Relaxed structures from a DFT study of the reaction In(CH3)2* → InCH3* + CH3(g) (desorption of a radical) at a surface As atom at the trench's edge on otherwise clean GaAs(001)-β2(2×4)

They can include metastable forms and reference structures, such as a clean host or a free molecule. Learned potentials proposed many of the starting structures, and made any amorphous part.

A slab (As56C3Ga44H33In), relaxed in r2SCAN+rVV10 with the first 56 atoms held:
137
Lattice="15.9741 0 0 0 15.9741 0 0 0 27.5" pbc="T T F"
H 0.833 0 6
H 3.16 0 6
H 7.154 0 6
H 8.82 0 6
H 11.147 0 6
H 15.141 0 6
H 3.16 3.994 6
H 4.827 3.994 6
H 7.154 3.994 6
H 11.147 3.994 6
H 12.814 3.994 6
H 15.141 3.994 6
H 0.833 7.987 6
H 3.16 7.987 6
H 7.154 7.987 6
H 8.82 7.987 6
H 11.147 7.987 6
H 15.141 7.987 6
H 3.16 11.981 6
H 4.827 11.981 6
H 7.154 11.981 6
H 11.147 11.981 6
H 12.814 11.981 6
H 15.141 11.981 6
As 1.997 0 6.994
As 5.99 0 6.994
As 9.984 0 6.994
As 13.977 0 6.994
As 1.997 3.994 6.994
As 5.99 3.994 6.994
As 9.984 3.994 6.994
As 13.977 3.994 6.994
As 1.997 7.987 6.994
As 5.99 7.987 6.994
As 9.984 7.987 6.994
As 13.977 7.987 6.994
As 1.997 11.981 6.994
As 5.99 11.981 6.994
As 9.984 11.981 6.994
As 13.977 11.981 6.994
Ga 1.997 1.997 8.406
Ga 5.99 1.997 8.406
Ga 9.984 1.997 8.406
Ga 13.977 1.997 8.406
Ga 1.997 5.99 8.406
Ga 5.99 5.99 8.406
Ga 9.984 5.99 8.406
Ga 13.977 5.99 8.406
Ga 1.997 9.984 8.406
Ga 5.99 9.984 8.406
Ga 9.984 9.984 8.406
Ga 13.977 9.984 8.406
Ga 1.997 13.977 8.406
Ga 5.99 13.977 8.406
Ga 9.984 13.977 8.406
Ga 13.977 13.977 8.406
As 4.012 2.007 9.807
As 11.972 1.967 9.762
As 0.048 2.075 9.761
As 8.005 2.087 9.807
As 8.003 5.906 9.805
As 4.013 5.978 9.81
As 11.971 9.941 9.763
As 4.008 10.006 9.8
As 8.011 10.047 9.807
As 0.05 10.054 9.764
As 8.004 13.897 9.804
As 4.014 13.973 9.808
As 12.046 5.989 9.916
As 15.957 5.951 9.9
As 15.956 13.939 9.898
As 12.049 13.976 9.901
Ga 8.062 0.006 11.066
Ga 4.062 7.997 11.135
Ga 8.101 7.967 11.088
Ga 4.079 0.004 11.159
Ga 12.332 0.072 11.223
Ga 15.779 0.104 11.164
Ga 15.763 8.085 11.17
Ga 12.146 3.879 11.304
Ga 15.892 3.921 11.35
Ga 4.103 3.99 11.283
Ga 12.275 8.065 11.265
Ga 12.202 11.872 11.262
Ga 15.909 11.906 11.345
Ga 4.1 11.988 11.279
Ga 8.062 11.972 11.334
Ga 8.08 4.003 11.359
As 6.082 8.05 12.41
As 10.153 15.962 12.414
As 1.95 0.009 12.451
As 6.092 0.009 12.462
As 10.129 7.915 12.484
As 1.951 7.992 12.466
As 14.073 0.732 12.818
As 14.022 3.27 12.817
As 2.09 3.967 12.767
As 6.067 3.984 12.825
As 10.063 4.007 12.793
As 14.064 8.721 12.822
As 14.031 11.259 12.812
As 2.087 11.984 12.753
As 6.067 12 12.824
As 10.092 11.965 12.764
Ga 2.692 1.834 13.832
Ga 9.503 1.852 13.787
Ga 2.639 6.111 13.803
Ga 9.489 9.823 13.788
Ga 2.671 9.854 13.807
Ga 2.677 14.127 13.801
Ga 9.476 14.109 13.789
Ga 6.09 6.221 13.957
Ga 6.095 1.788 14.113
Ga 6.082 9.816 14.077
Ga 6.087 14.186 14.094
Ga 10.104 6.113 14.179
H 12.589 5.941 14.728
C 11.694 6.094 15.333
As 8.013 6.791 15.409
As 4.157 6.793 15.526
As 4.145 1.233 15.621
As 8.059 1.24 15.596
As 4.139 9.286 15.593
As 8.017 9.279 15.593
As 4.135 14.701 15.597
As 8.039 14.706 15.598
H 11.783 7.041 15.867
H 11.619 5.282 16.058
H 6.001 3.683 16.502
C 6.164 4.04 17.518
In 6.335 6.18 17.467
H 7.084 3.596 17.898
H 5.326 3.732 18.141
H 5.85 8.757 18.174
C 6.134 7.884 18.759
H 7.093 8.079 19.241
H 5.375 7.689 19.515

A slab (As56C3Ga44H33In), relaxed in r2SCAN+rVV10 with the first 56 atoms held:
137
Lattice="15.9741 0 0 0 15.9741 0 0 0 27.5" pbc="T T F"
H 0.833 0 6
H 3.16 0 6
H 7.154 0 6
H 8.82 0 6
H 11.147 0 6
H 15.141 0 6
H 3.16 3.994 6
H 4.827 3.994 6
H 7.154 3.994 6
H 11.147 3.994 6
H 12.814 3.994 6
H 15.141 3.994 6
H 0.833 7.987 6
H 3.16 7.987 6
H 7.154 7.987 6
H 8.82 7.987 6
H 11.147 7.987 6
H 15.141 7.987 6
H 3.16 11.981 6
H 4.827 11.981 6
H 7.154 11.981 6
H 11.147 11.981 6
H 12.814 11.981 6
H 15.141 11.981 6
As 1.997 0 6.994
As 5.99 0 6.994
As 9.984 0 6.994
As 13.977 0 6.994
As 1.997 3.994 6.994
As 5.99 3.994 6.994
As 9.984 3.994 6.994
As 13.977 3.994 6.994
As 1.997 7.987 6.994
As 5.99 7.987 6.994
As 9.984 7.987 6.994
As 13.977 7.987 6.994
As 1.997 11.981 6.994
As 5.99 11.981 6.994
As 9.984 11.981 6.994
As 13.977 11.981 6.994
Ga 1.997 1.997 8.406
Ga 5.99 1.997 8.406
Ga 9.984 1.997 8.406
Ga 13.977 1.997 8.406
Ga 1.997 5.99 8.406
Ga 5.99 5.99 8.406
Ga 9.984 5.99 8.406
Ga 13.977 5.99 8.406
Ga 1.997 9.984 8.406
Ga 5.99 9.984 8.406
Ga 9.984 9.984 8.406
Ga 13.977 9.984 8.406
Ga 1.997 13.977 8.406
Ga 5.99 13.977 8.406
Ga 9.984 13.977 8.406
Ga 13.977 13.977 8.406
As 4.012 2.007 9.807
As 11.972 1.967 9.762
As 0.048 2.074 9.761
As 8.005 2.087 9.807
As 8.003 5.905 9.804
As 4.013 5.979 9.81
As 11.971 9.942 9.763
As 4.008 10.005 9.8
As 8.01 10.048 9.807
As 0.049 10.054 9.764
As 8.004 13.898 9.804
As 4.014 13.973 9.808
As 12.046 5.99 9.916
As 15.957 5.952 9.901
As 15.956 13.939 9.898
As 12.049 13.976 9.901
Ga 8.062 0.006 11.066
Ga 4.061 7.997 11.136
Ga 8.1 7.967 11.086
Ga 4.079 0.004 11.159
Ga 12.331 0.072 11.223
Ga 15.779 0.104 11.164
Ga 15.764 8.085 11.171
Ga 12.147 3.879 11.304
Ga 15.893 3.92 11.349
Ga 4.103 3.99 11.283
Ga 12.276 8.066 11.264
Ga 12.202 11.873 11.262
Ga 15.909 11.905 11.345
Ga 4.1 11.988 11.279
Ga 8.062 11.973 11.333
Ga 8.081 4.003 11.359
As 6.083 8.05 12.409
As 10.153 15.962 12.415
As 1.95 0.009 12.452
As 6.092 0.009 12.463
As 10.129 7.916 12.481
As 1.951 7.994 12.467
As 14.073 0.731 12.818
As 14.023 3.269 12.817
As 2.09 3.967 12.766
As 6.067 3.984 12.825
As 10.064 4.008 12.793
As 14.064 8.722 12.822
As 14.031 11.26 12.813
As 2.088 11.983 12.754
As 6.067 12.001 12.823
As 10.091 11.966 12.765
Ga 2.692 1.834 13.833
Ga 9.502 1.853 13.787
Ga 2.64 6.111 13.801
Ga 9.49 9.823 13.786
Ga 2.673 9.854 13.811
Ga 2.677 14.127 13.801
Ga 9.475 14.109 13.789
Ga 6.09 6.221 13.958
Ga 6.094 1.788 14.114
Ga 6.082 9.817 14.073
Ga 6.086 14.186 14.094
Ga 10.106 6.117 14.178
H 12.593 5.942 14.709
C 11.704 6.106 15.321
As 8.014 6.791 15.41
As 4.157 6.792 15.525
As 4.145 1.232 15.621
As 8.058 1.24 15.595
As 4.143 9.285 15.596
As 8.016 9.28 15.589
As 4.134 14.701 15.598
As 8.037 14.706 15.598
H 11.804 7.061 15.84
H 11.632 5.304 16.057
H 5.948 3.702 16.468
C 6.15 4.041 17.485
In 6.339 6.181 17.471
H 7.077 3.581 17.826
H 5.329 3.73 18.13
H 5.197 8.374 18.588
H 6.961 8.538 18.675
C 6.126 7.852 18.809
H 6.103 7.493 19.837

A slab (As56C2Ga44H30In, net moment 1 μB), relaxed in r2SCAN+rVV10 with the first 56 atoms held:
133
Lattice="15.9741 0 0 0 15.9741 0 0 0 27.5" pbc="T T F"
H 0.833 0 6
H 3.16 0 6
H 7.154 0 6
H 8.82 0 6
H 11.147 0 6
H 15.141 0 6
H 3.16 3.994 6
H 4.827 3.994 6
H 7.154 3.994 6
H 11.147 3.994 6
H 12.814 3.994 6
H 15.141 3.994 6
H 0.833 7.987 6
H 3.16 7.987 6
H 7.154 7.987 6
H 8.82 7.987 6
H 11.147 7.987 6
H 15.141 7.987 6
H 3.16 11.981 6
H 4.827 11.981 6
H 7.154 11.981 6
H 11.147 11.981 6
H 12.814 11.981 6
H 15.141 11.981 6
As 1.997 0 6.994
As 5.99 0 6.994
As 9.984 0 6.994
As 13.977 0 6.994
As 1.997 3.994 6.994
As 5.99 3.994 6.994
As 9.984 3.994 6.994
As 13.977 3.994 6.994
As 1.997 7.987 6.994
As 5.99 7.987 6.994
As 9.984 7.987 6.994
As 13.977 7.987 6.994
As 1.997 11.981 6.994
As 5.99 11.981 6.994
As 9.984 11.981 6.994
As 13.977 11.981 6.994
Ga 1.997 1.997 8.406
Ga 5.99 1.997 8.406
Ga 9.984 1.997 8.406
Ga 13.977 1.997 8.406
Ga 1.997 5.99 8.406
Ga 5.99 5.99 8.406
Ga 9.984 5.99 8.406
Ga 13.977 5.99 8.406
Ga 1.997 9.984 8.406
Ga 5.99 9.984 8.406
Ga 9.984 9.984 8.406
Ga 13.977 9.984 8.406
Ga 1.997 13.977 8.406
Ga 5.99 13.977 8.406
Ga 9.984 13.977 8.406
Ga 13.977 13.977 8.406
As 4.012 2.005 9.806
As 11.973 1.966 9.76
As 0.047 2.072 9.76
As 8.005 2.087 9.807
As 8.003 5.906 9.805
As 4.013 5.979 9.811
As 11.971 9.945 9.762
As 4.009 10.004 9.802
As 8.01 10.048 9.808
As 0.049 10.056 9.763
As 8.004 13.898 9.805
As 4.015 13.972 9.809
As 12.046 5.99 9.916
As 15.957 5.952 9.901
As 15.957 13.938 9.898
As 12.049 13.977 9.902
Ga 8.061 0.006 11.067
Ga 4.062 7.996 11.141
Ga 8.099 7.968 11.088
Ga 4.079 0.002 11.16
Ga 12.331 0.072 11.224
Ga 15.778 0.102 11.164
Ga 15.763 8.088 11.169
Ga 12.147 3.878 11.3
Ga 15.89 3.918 11.344
Ga 4.102 3.989 11.281
Ga 12.277 8.069 11.262
Ga 12.203 11.874 11.263
Ga 15.911 11.905 11.347
Ga 4.1 11.987 11.282
Ga 8.063 11.974 11.335
Ga 8.081 4.004 11.358
As 6.085 8.047 12.418
As 10.152 15.963 12.415
As 1.95 0.004 12.451
As 6.092 0.011 12.464
As 10.129 7.925 12.478
As 1.949 7.999 12.467
As 14.073 0.732 12.818
As 14.022 3.27 12.814
As 2.084 3.959 12.757
As 6.066 3.984 12.825
As 10.066 4.005 12.787
As 14.064 8.723 12.821
As 14.032 11.26 12.814
As 2.09 11.98 12.759
As 6.069 12.001 12.827
As 10.092 11.968 12.768
Ga 2.689 1.831 13.828
Ga 9.503 1.854 13.786
Ga 2.636 6.104 13.784
Ga 9.488 9.826 13.794
Ga 2.681 9.851 13.82
Ga 2.678 14.125 13.804
Ga 9.474 14.112 13.793
Ga 6.094 6.215 13.967
Ga 6.094 1.792 14.114
Ga 6.086 9.817 14.081
Ga 6.087 14.188 14.096
Ga 10.124 6.115 14.162
H 12.615 5.953 14.677
C 11.729 6.108 15.295
As 8.035 6.789 15.405
As 4.151 6.791 15.523
As 4.142 1.238 15.618
As 8.057 1.249 15.596
As 4.15 9.282 15.608
As 8.018 9.276 15.601
As 4.135 14.705 15.6
As 8.038 14.714 15.602
H 11.825 7.061 15.818
H 11.668 5.302 16.028
H 5.836 3.563 16.806
In 6.272 6.181 17.421
C 6.162 4.009 17.746
H 7.153 3.642 18.007
H 5.447 3.778 18.532
